Relaxed structures: R-3c Ga2O3(0001) on R-3 ZnPdF6(0001)

2 cells of Ga2O3(0001) on 2 of ZnPdF6(0001), with [1-210] along [11-20]; the film is strained by −2.4% and −2.4% in the plane and +1.9% along its normal. The learned potential PET-MAD placed the film on the substrate, for up to three pairs of terminations. DFT then relaxed up to 6 Å on each side of the interface, with the rest of the substrate held and the rest of the film rigid, and the same atoms of each slab alone.

The interface (48 F, 32 Ga, 48 O, 8 Pd and 8 Zn atoms), relaxed in r2SCAN+rVV10:
144
Lattice="-2.4322 4.2127 0 -7.2965 -4.2127 0 0 0 48" pbc="T T F"
F -5.943 -1.473 6.62
F -8.183 -0.099 6.711
F -3.088 -0.063 6.735
F -5.514 1.527 6.677
F -0.922 1.424 6.758
F -3.213 2.837 6.812
Zn -4.808 -2.773 7.526
Pd -7.458 -1.477 7.802
Pd -4.74 2.866 7.826
F -6.505 -2.804 8.884
F -4.06 -1.403 8.872
F -6.556 -0.012 8.866
F -1.609 -0.018 9.024
F -4.089 1.429 9.016
F -1.613 2.782 9.048
Zn -4.847 0.024 10.161
Zn -2.448 4.198 10.193
F -5.632 -1.446 11.299
F -8.092 0.059 11.299
F -3.228 0.059 11.299
F -5.733 1.388 11.299
F -0.869 1.388 11.299
F -3.2 2.766 11.299
Pd -4.864 -2.808 12.417
Pd -2.432 1.404 12.417
F -6.428 -2.792 13.535
F -4.069 -1.463 13.535
F -6.529 0.042 13.535
F -1.665 0.042 13.535
F -3.995 1.421 13.535
F -1.636 2.75 13.535
Zn -7.296 -1.404 14.692
Zn -2.432 -1.404 14.692
F -8.064 -2.851 15.848
F -5.66 -1.345 15.848
F -8.166 -0.017 15.848
F -3.301 -0.016 15.848
F -5.632 1.362 15.848
F -3.228 2.867 15.848
Pd -4.864 0 16.967
Pd 0 0 16.967
F -6.501 -2.867 18.085
F -4.097 -1.362 18.085
F -6.428 0.017 18.085
F -1.563 0.016 18.085
F -4.069 1.345 18.085
F -1.665 2.851 18.085
Zn -4.877 -2.816 19.23
Zn -2.421 1.408 19.255
F -5.614 1.491 20.288
F -5.777 -1.441 20.361
F -8.086 -0.061 20.363
F -3.18 -0.041 20.443
F -0.86 1.445 20.544
F -3.274 2.784 20.462
Pd -7.3 -1.363 21.545
Pd -4.878 2.761 21.52
F -4.013 -1.467 22.641
F -6.473 0.02 22.584
F -4.129 1.408 22.676
F -6.576 -2.524 22.883
F -8.666 -1.286 22.881
F -1.784 -0.327 22.946
Zn -4.886 -0.07 23.831
Ga -7.426 -1.555 24.583
Ga -4.655 2.892 24.67
O -5.561 1.339 25.111
O -5.635 -1.343 25.162
O -8.108 -0.012 25.236
O -3.367 -0.021 25.205
O -0.802 1.155 25.255
O -3.009 2.786 25.266
Ga -7.232 1.38 26.05
Ga -2.386 1.326 26.201
Ga -9.63 -0.055 26.475
Ga -4.833 -0.061 26.626
O -4.056 -1.579 27.449
O -6.29 -2.857 27.47
O -1.616 0.041 27.504
O -6.486 0.074 27.491
O -3.89 1.319 27.515
O -1.651 2.655 27.54
Ga -7.243 -1.465 28.341
Ga -4.805 2.753 28.367
Ga -7.253 1.34 28.894
Ga -2.361 1.351 28.939
O -7.971 -2.746 29.78
O -5.754 -1.46 29.755
O -7.977 -0.179 29.773
O -3.117 -0.179 29.77
O -5.56 1.471 29.764
O -3.332 2.741 29.786
Ga -9.672 -0.059 30.627
Ga -4.808 -0.059 30.627
Ga -7.24 -1.464 31.181
Ga -4.808 2.749 31.181
O -6.5 -2.989 32.045
O -8.932 -1.342 32.042
O -4.068 -1.342 32.042
O -6.287 -0.061 32.043
O -1.423 -0.061 32.043
O -4.068 1.224 32.045
Ga -7.239 1.345 32.906
Ga -2.375 1.345 32.906
Ga -9.672 -0.059 33.461
Ga -4.808 -0.059 33.461
O -5.549 -1.584 34.323
O -7.979 0.062 34.321
O -3.115 0.062 34.321
O -5.76 1.345 34.322
O -0.896 1.345 34.322
O -3.116 2.629 34.323
Ga -7.24 -1.463 35.186
Ga -4.808 2.749 35.186
Ga -7.24 1.345 35.739
Ga -2.376 1.345 35.739
O -6.5 -2.746 36.601
O -8.72 -1.465 36.602
O -3.855 -1.465 36.602
O -6.5 -0.18 36.603
O -1.635 -0.18 36.603
O -4.068 1.467 36.601
Ga -9.672 -0.06 37.467
Ga -4.808 -0.06 37.467
Ga -7.239 -1.463 38.009
Ga -4.807 2.75 38.009
O -8.002 -2.97 38.889
O -5.552 -1.37 38.889
O -8.164 -0.047 38.888
O -3.299 -0.048 38.888
O -5.57 1.243 38.889
O -3.12 2.843 38.889
Ga -7.239 1.346 39.908
Ga -2.375 1.346 39.908
Ga -9.672 -0.059 40.238
Ga -4.807 -0.059 40.238
O -6.314 -2.944 41.18
O -4.121 -1.524 41.182
O -6.419 0.081 41.181
O -1.555 0.081 41.181
O -3.882 1.268 41.18
O -1.689 2.689 41.182
Ga -7.239 -1.462 41.375
Ga -4.807 2.751 41.375

The strained slab of R-3c Ga2O3(0001) alone (32 Ga and 48 O atoms), relaxed in r2SCAN+rVV10:
80
Lattice="-2.4322 4.2127 0 -7.2965 -4.2127 0 0 0 30.24" pbc="T T F"
Ga -7.247 -1.469 6.967
Ga -4.814 2.744 6.967
O -5.498 -1.409 7.127
O -8.173 0.016 7.127
O -3.308 0.016 7.127
O -5.637 1.2 7.127
O -0.773 1.199 7.127
O -3.066 2.804 7.127
Ga -7.247 1.339 8.072
Ga -2.382 1.34 8.072
Ga -9.679 -0.065 8.399
Ga -4.814 -0.065 8.399
O -6.325 -2.882 9.416
O -4.067 -1.561 9.416
O -6.484 0.036 9.416
O -1.62 0.036 9.416
O -3.893 1.331 9.416
O -1.634 2.652 9.416
Ga -7.247 -1.469 10.306
Ga -4.815 2.744 10.306
Ga -7.247 1.34 10.834
Ga -2.383 1.34 10.834
O -7.993 -2.751 11.703
O -5.763 -1.474 11.703
O -7.984 -0.181 11.703
O -3.119 -0.181 11.704
O -5.561 1.462 11.703
O -3.331 2.739 11.703
Ga -9.679 -0.064 12.561
Ga -4.815 -0.064 12.561
Ga -7.247 -1.469 13.114
Ga -4.814 2.744 13.114
O -6.507 -2.994 13.978
O -8.939 -1.347 13.976
O -4.074 -1.347 13.976
O -6.294 -0.066 13.977
O -1.43 -0.066 13.977
O -4.074 1.219 13.978
Ga -7.246 1.34 14.84
Ga -2.382 1.34 14.84
Ga -9.679 -0.064 15.394
Ga -4.814 -0.064 15.394
O -5.555 -1.589 16.257
O -7.986 0.056 16.255
O -3.122 0.056 16.255
O -5.767 1.34 16.256
O -0.903 1.34 16.256
O -3.123 2.624 16.257
Ga -7.247 -1.469 17.119
Ga -4.815 2.744 17.119
Ga -7.247 1.34 17.672
Ga -2.382 1.34 17.672
O -6.507 -2.751 18.534
O -8.726 -1.47 18.535
O -3.862 -1.47 18.535
O -6.506 -0.186 18.536
O -1.642 -0.186 18.536
O -4.074 1.462 18.534
Ga -9.679 -0.065 19.401
Ga -4.814 -0.065 19.401
Ga -7.246 -1.468 19.942
Ga -4.814 2.744 19.942
O -8.009 -2.975 20.823
O -5.559 -1.375 20.822
O -8.17 -0.053 20.822
O -3.306 -0.053 20.822
O -5.577 1.238 20.823
O -3.126 2.838 20.822
Ga -7.246 1.34 21.842
Ga -2.381 1.34 21.842
Ga -9.678 -0.064 22.171
Ga -4.814 -0.064 22.171
O -6.321 -2.95 23.113
O -4.128 -1.529 23.115
O -6.426 0.076 23.114
O -1.561 0.076 23.114
O -3.888 1.263 23.113
O -1.696 2.684 23.115
Ga -7.246 -1.467 23.308
Ga -4.814 2.745 23.308
